Relaxed surfaces of Sc2Fe3Si (P63/mmc)

Miller indices refer to the conventional cell with roughly a = 4.9 Å, c = 7.7 Å. A slab's termination, or an adsorbate's site, needn't be the most stable one. Unless it was free, the lattice is the bulk crystal's, which may come from another functional.

A (0001) slab (24 Fe, 16 Sc and 8 Si atoms, net moment 0.5 μB), relaxed in PBEsol:
48
Lattice="4.9144 0 0 0 8.512 0 0 0 30.4267" pbc="T T F"
Si 0 0 7.633
Sc 2.457 1.349 7.924
Sc 0 5.746 7.996
Fe 0 1.542 9.359
Fe 1.217 3.549 9.417
Fe 3.698 3.549 9.417
Fe 2.457 5.683 9.44
Fe 1.314 7.752 9.387
Fe 3.601 7.752 9.387
Sc 2.457 1.42 10.813
Sc 0 5.676 10.841
Si 0 0.002 11.263
Si 2.457 4.256 11.369
Sc 0 2.842 11.827
Sc 2.457 7.092 11.831
Fe 1.265 0.734 13.25
Fe 3.649 0.734 13.25
Fe 2.457 2.787 13.273
Fe 1.185 4.989 13.281
Fe 3.729 4.989 13.281
Fe 0 7.051 13.259
Sc 0 2.839 14.724
Sc 2.457 7.092 14.714
Si 0 0.003 15.202
Si 2.457 4.253 15.225
Sc 2.457 1.417 15.702
Sc 0 5.676 15.713
Fe 1.272 7.779 17.146
Fe 3.642 7.779 17.146
Fe 0 1.469 17.153
Fe 1.192 3.522 17.177
Fe 3.722 3.522 17.177
Fe 2.457 5.717 17.167
Sc 2.457 1.414 18.599
Sc 0 5.676 18.595
Si 0 0 19.058
Si 2.457 4.254 19.164
Sc 0 2.836 19.613
Sc 2.457 7.092 19.585
Fe 1.241 0.707 21.01
Fe 3.674 0.707 21.01
Fe 1.143 5.016 21.04
Fe 3.771 5.016 21.04
Fe 0 7.085 20.987
Fe 2.457 2.714 21.067
Sc 2.457 7.022 22.431
Sc 0 2.907 22.503
Si 2.457 4.256 22.793

A (0001) slab (12 Fe, 8 Sc and 4 Si atoms, net moment 0.3 μB), relaxed in PBEsol with the first 10 atoms held:
24
Lattice="4.9144 0 0 -2.4572 4.256 0 0 0 29.9348" pbc="T T F"
Sc 0 2.837 11.828
Fe 1.268 0.732 13.271
Fe 3.646 0.732 13.271
Fe 2.457 2.792 13.271
Sc 0 2.837 14.721
Si 0 0 15.213
Sc 2.457 1.419 15.705
Fe 0 1.464 17.156
Fe -1.189 3.524 17.156
Fe 1.189 3.524 17.156
Si 0 0 7.672
Sc 2.457 1.419 7.898
Fe 0 1.505 9.41
Fe -1.154 3.503 9.41
Fe 1.154 3.503 9.41
Sc 2.457 1.419 10.826
Si 0 0 11.298
Sc 2.457 1.419 18.605
Si 0 0 19.083
Sc 0 2.837 19.592
Fe 1.249 0.721 21.033
Fe 3.666 0.721 21.033
Fe 2.457 2.814 21.033
Sc 0 2.837 22.416

A (10-12) slab (48 Fe, 32 Sc and 16 Si atoms), relaxed in PBEsol:
96
Lattice="4.9144 0 0 0 23.0412 0 0 0 26.1494" pbc="T T F"
Sc 0 9.087 7.579
Sc 0 20.607 7.579
Fe 1.218 6.561 8.011
Fe 3.696 6.561 8.011
Fe 1.218 18.082 8.011
Fe 3.696 18.082 8.011
Sc 2.457 4.077 8.102
Sc 2.457 15.597 8.102
Fe 0 0.211 8.517
Fe 0 11.731 8.517
Si 0 2.591 8.788
Si 0 14.111 8.788
Si 2.457 8.385 8.868
Si 2.457 19.905 8.868
Fe 0 4.97 9.183
Fe 0 16.491 9.183
Sc 2.457 1.142 9.289
Sc 2.457 12.663 9.289
Fe 1.195 10.199 9.712
Fe 3.719 10.199 9.712
Fe 1.195 21.72 9.712
Fe 3.719 21.72 9.712
Sc 0 7.655 10.144
Sc 0 19.176 10.144
Sc 2.457 5.928 10.348
Sc 2.457 17.448 10.348
Fe 1.291 3.377 10.652
Fe 3.623 3.377 10.652
Fe 1.291 14.897 10.652
Fe 3.623 14.897 10.652
Sc 0 0.87 11.049
Sc 0 12.39 11.049
Fe 2.457 8.585 11.251
Fe 2.457 20.106 11.251
Si 0 5.2 11.634
Si 2.457 10.987 11.632
Si 0 16.721 11.634
Si 2.457 22.508 11.632
Fe 2.457 1.861 12.059
Fe 2.457 13.381 12.059
Sc 0 9.623 12.232
Sc 0 21.143 12.232
Fe 1.26 7.063 12.599
Fe 3.654 7.063 12.599
Fe 1.26 18.584 12.599
Fe 3.654 18.584 12.599
Sc 2.457 4.508 12.971
Sc 2.457 16.029 12.971
Sc 0 2.81 13.178
Sc 0 14.331 13.178
Fe 1.197 0.255 13.55
Fe 3.717 0.255 13.55
Fe 1.197 11.776 13.55
Fe 3.717 11.776 13.55
Sc 2.457 9.217 13.918
Sc 2.457 20.737 13.918
Fe 0 5.458 14.091
Fe 0 16.978 14.091
Si 2.457 2.118 14.516
Si 0 7.852 14.517
Si 2.457 13.639 14.516
Si 0 19.372 14.517
Fe 0 10.254 14.898
Fe 0 21.774 14.898
Sc 2.457 6.449 15.1
Sc 2.457 17.969 15.1
Fe 1.166 3.942 15.498
Fe 3.748 3.942 15.498
Fe 1.166 15.462 15.498
Fe 3.748 15.462 15.498
Sc 0 1.391 15.802
Sc 0 12.911 15.802
Sc 2.457 11.184 16.005
Sc 2.457 22.704 16.005
Fe 1.262 8.64 16.438
Fe 3.653 8.64 16.438
Fe 1.262 20.161 16.438
Fe 3.653 20.161 16.438
Sc 0 6.176 16.86
Sc 0 17.697 16.86
Fe 2.457 2.348 16.966
Fe 2.457 13.869 16.966
Si 0 10.454 17.281
Si 0 21.975 17.281
Si 2.457 4.728 17.362
Si 2.457 16.248 17.362
Fe 2.457 7.108 17.632
Fe 2.457 18.628 17.632
Sc 0 3.242 18.047
Sc 0 14.762 18.047
Fe 1.239 0.757 18.139
Fe 3.676 0.757 18.139
Fe 1.239 12.278 18.139
Fe 3.676 12.278 18.139
Sc 2.457 9.752 18.571
Sc 2.457 21.273 18.571

A (10-10) slab (36 Fe, 24 Sc and 12 Si atoms), relaxed in PBEsol:
72
Lattice="4.9144 0 0 0 15.5267 0 0 0 26.3403" pbc="T T F"
Sc 0 4.242 7.439
Sc 0 12.005 7.439
Sc 0 7.384 7.453
Sc 0 15.147 7.453
Fe 2.457 5.823 7.571
Fe 2.457 13.586 7.571
Fe 1.142 1.948 8.36
Fe 3.772 1.948 8.36
Fe 1.142 9.711 8.36
Fe 3.772 9.711 8.36
Si 2.457 0.026 8.893
Si 2.457 3.861 8.908
Si 2.457 7.789 8.893
Si 2.457 11.625 8.908
Fe 1.181 5.826 9.578
Fe 3.733 5.826 9.578
Fe 1.181 13.589 9.578
Fe 3.733 13.589 9.578
Sc 0 0.483 10.345
Sc 0 3.405 10.344
Sc 0 8.246 10.345
Sc 0 11.169 10.344
Fe 2.457 1.944 10.422
Fe 2.457 9.708 10.422
Sc 2.457 4.38 11.748
Fe 0 5.825 11.682
Sc 2.457 7.259 11.745
Sc 2.457 12.144 11.748
Fe 0 13.588 11.682
Sc 2.457 15.023 11.745
Fe 1.267 1.939 12.466
Fe 3.647 1.939 12.466
Fe 1.267 9.702 12.466
Fe 3.647 9.702 12.466
Si 0 0 13.17
Si 0 3.882 13.17
Si 0 7.763 13.17
Si 0 11.645 13.17
Fe 1.267 5.825 13.874
Fe 3.647 5.825 13.874
Fe 1.267 13.588 13.874
Fe 3.647 13.588 13.874
Sc 2.457 0.504 14.595
Sc 2.457 3.383 14.592
Sc 2.457 8.267 14.595
Sc 2.457 11.146 14.592
Fe 0 1.938 14.659
Fe 0 9.702 14.659
Fe 2.457 5.819 15.919
Fe 2.457 13.582 15.919
Sc 0 4.358 15.996
Sc 0 7.281 15.995
Sc 0 12.122 15.996
Sc 0 15.044 15.995
Fe 1.181 1.937 16.762
Fe 3.733 1.937 16.762
Fe 1.181 9.701 16.762
Fe 3.733 9.701 16.762
Si 2.457 3.902 17.433
Si 2.457 7.737 17.447
Si 2.457 11.665 17.433
Si 2.457 15.501 17.447
Fe 1.142 5.815 17.98
Fe 3.772 5.815 17.98
Fe 1.142 13.579 17.98
Fe 3.772 13.579 17.98
Fe 2.457 1.941 18.77
Fe 2.457 9.704 18.77
Sc 0 0.379 18.887
Sc 0 3.521 18.901
Sc 0 8.143 18.887
Sc 0 11.285 18.901

A (10-11) slab (36 Fe, 24 Sc and 12 Si atoms), relaxed in PBEsol:
72
Lattice="4.9144 0 0 0 17.7069 0 0 0 26.096" pbc="T T F"
Si 0 14.286 7.716
Sc 2.457 0.198 7.923
Sc 0 9.086 7.928
Fe 2.457 2.993 8.009
Fe 0 11.965 8.002
Sc 0 4.303 8.392
Sc 2.457 13.153 8.356
Fe 1.276 15.687 9.04
Fe 3.638 15.687 9.04
Fe 1.203 6.823 9.118
Fe 3.711 6.823 9.118
Si 2.457 8.839 9.36
Si 0 17.672 9.384
Fe 1.232 2.004 9.585
Fe 3.682 2.004 9.585
Fe 1.211 10.863 9.584
Fe 3.704 10.863 9.584
Sc 2.457 4.513 10.135
Sc 0 13.341 10.234
Fe 0 5.773 10.785
Sc 0 8.601 10.816
Fe 2.457 14.653 10.803
Sc 2.457 17.475 10.834
Si 0 3.395 11.155
Si 2.457 12.24 11.166
Fe 0 0.99 11.564
Sc 2.457 7.04 11.586
Fe 2.457 9.837 11.559
Sc 0 15.897 11.58
Sc 2.457 2.303 12.173
Sc 0 11.121 12.194
Fe 1.264 4.754 12.737
Fe 3.65 4.754 12.737
Fe 1.196 13.605 12.742
Fe 3.718 13.605 12.742
Si 0 6.808 13.048
Si 2.457 15.661 13.048
Fe 1.196 0.01 13.354
Fe 3.718 0.01 13.354
Fe 1.264 8.861 13.359
Fe 3.65 8.861 13.359
Sc 0 2.494 13.902
Sc 2.457 11.312 13.923
Fe 2.457 3.778 14.537
Sc 2.457 6.575 14.51
Fe 0 12.625 14.532
Sc 0 15.425 14.516
Si 2.457 1.375 14.93
Si 0 10.22 14.941
Sc 0 5.013 15.28
Fe 0 7.842 15.311
Sc 2.457 13.847 15.262
Fe 2.457 16.669 15.293
Sc 0 0.274 15.862
Sc 2.457 9.102 15.961
Fe 1.211 2.752 16.512
Fe 3.704 2.752 16.512
Fe 1.232 11.611 16.511
Fe 3.682 11.611 16.511
Si 2.457 4.776 16.736
Si 0 13.65 16.712
Fe 1.203 6.792 16.978
Fe 3.711 6.792 16.978
Fe 1.276 15.635 17.056
Fe 3.638 15.635 17.056
Sc 2.457 0.462 17.74
Sc 0 9.312 17.704
Fe 0 1.65 18.094
Fe 2.457 10.622 18.087
Sc 0 4.529 18.168
Sc 2.457 13.417 18.173
Si 0 17.036 18.38

A (20-23) slab (48 Fe, 32 Sc and 16 Si atoms, net moment 1.5 μB), relaxed in PBEsol with the first 36 atoms held:
96
Lattice="4.9144 0 0 2.4572 20.1023 0 0 0 28.4826" pbc="T T F"
Fe 1.189 5.256 12.069
Fe 3.725 5.256 12.069
Fe 2.457 15.263 12.122
Si 2.457 17.694 12.225
Fe 4.914 0.022 12.328
Fe 1.268 10.03 12.381
Fe 3.646 10.03 12.381
Sc 4.914 2.775 12.814
Si 4.914 11.993 13.047
Sc 4.914 16.413 13.008
Sc 4.914 7.572 13.085
Sc 2.457 1.108 13.28
Fe 3.646 13.955 13.713
Fe 6.182 13.955 13.713
Fe 2.457 3.861 13.766
Si 2.457 6.291 13.869
Fe 2.457 8.722 13.972
Fe 3.725 18.73 14.025
Fe 6.104 18.73 14.025
Sc 2.457 11.475 14.458
Si 4.914 0.59 14.691
Sc 4.914 5.01 14.652
Sc 2.457 16.272 14.729
Sc 4.914 9.807 14.923
Fe 1.268 2.552 15.357
Fe 3.646 2.552 15.357
Fe 4.914 12.56 15.409
Si 4.914 14.991 15.512
Fe 4.914 17.421 15.616
Fe 1.189 7.327 15.668
Fe 3.725 7.327 15.668
Sc 2.457 0.072 16.102
Si 2.457 9.289 16.334
Sc 2.457 13.71 16.296
Sc 2.457 4.869 16.373
Sc 2.457 18.507 16.567
Fe 1.166 4.038 7.605
Fe 3.749 4.038 7.605
Sc 4.914 1.612 8.121
Sc 4.914 10.244 8.1
Si 4.914 6.082 8.156
Sc 4.914 15.206 8.436
Fe 1.292 7.962 8.877
Fe 3.622 7.962 8.877
Si 2.457 0.265 8.975
Fe 2.457 2.683 9.003
Fe 4.914 17.972 9.024
Fe 3.717 12.722 9.19
Fe 6.112 12.722 9.19
Sc 2.457 5.544 9.405
Sc 2.457 19.001 9.681
Sc 2.457 10.271 9.833
Si 2.457 14.67 9.784
Sc 4.914 3.835 10.025
Fe 3.71 16.612 10.407
Fe 6.119 16.612 10.407
Fe 4.914 6.588 10.5
Si 4.914 9.016 10.597
Fe 4.914 11.404 10.648
Fe 1.167 1.319 10.702
Fe 3.748 1.319 10.702
Sc 4.914 14.176 11.184
Si 2.457 3.289 11.376
Sc 2.457 7.712 11.376
Sc 4.914 18.979 11.448
Sc 2.457 12.504 11.662
Fe 3.732 11.255 17.035
Fe 6.097 11.255 17.035
Fe 4.914 1.177 17.061
Si 4.914 3.585 17.164
Fe 4.914 6.017 17.214
Fe 3.655 16.025 17.37
Fe 6.174 16.025 17.37
Sc 4.914 8.788 17.73
Sc 2.457 2.315 17.926
Si 4.914 17.975 17.935
Sc 4.914 13.546 17.975
Sc 2.457 7.097 18.175
Fe 3.651 19.982 18.614
Fe 6.178 19.982 18.614
Fe 2.457 9.909 18.732
Si 2.457 12.335 18.784
Fe 2.457 14.744 18.833
Fe 1.247 4.638 18.968
Fe 3.668 4.638 18.968
Si 4.914 6.567 19.54
Sc 2.457 17.663 19.47
Sc 4.914 10.955 19.69
Sc 4.914 2.166 19.767
Sc 4.914 15.851 19.808
Fe 1.241 8.497 20.125
Fe 3.674 8.497 20.125
Fe 4.914 18.678 20.16
Si 2.457 0.952 20.336
Fe 2.457 3.284 20.322
Sc 2.457 6.046 20.912
